Relaxed structures from a DFT study of a free-standing (111) film of 2 cation layers cut from monoclinic (P21/c) HfO2; in-plane lattice relaxed, with areas as cut, bare

They can include metastable forms, forms that only their symmetry keeps from distorting, and reference structures, such as a clean host or a free molecule. Many lattices were held, and may come from another functional. Learned potentials proposed many of the starting structures, and made any amorphous part.

A film (8 Hf and 16 O atoms), relaxed in r2SCAN+rVV10 with the lattice free:
24
Lattice="6.7487 -0.2773 0 -3.1398 5.986 0 0 0 18.8" pbc="T T F"
O 2.902 1.701 6.986
O -0.472 1.839 6.986
O 1.332 4.693 6.986
O -2.043 4.832 6.986
Hf 4.551 0.657 7.875
Hf 1.176 0.796 7.875
Hf 2.981 3.65 7.875
Hf -0.394 3.788 7.875
O 4.628 2.606 8.692
O 1.254 2.744 8.692
O 3.058 5.599 8.692
O -0.316 5.737 8.692
O 4.553 0.658 10.108
O 1.178 0.796 10.108
O 2.983 3.651 10.108
O -0.392 3.79 10.108
Hf 4.63 2.607 10.925
Hf 1.255 2.745 10.925
Hf 3.06 5.6 10.925
Hf -0.314 5.738 10.925
O 2.905 1.702 11.814
O -0.47 1.841 11.814
O 1.334 4.695 11.814
O -2.04 4.833 11.814
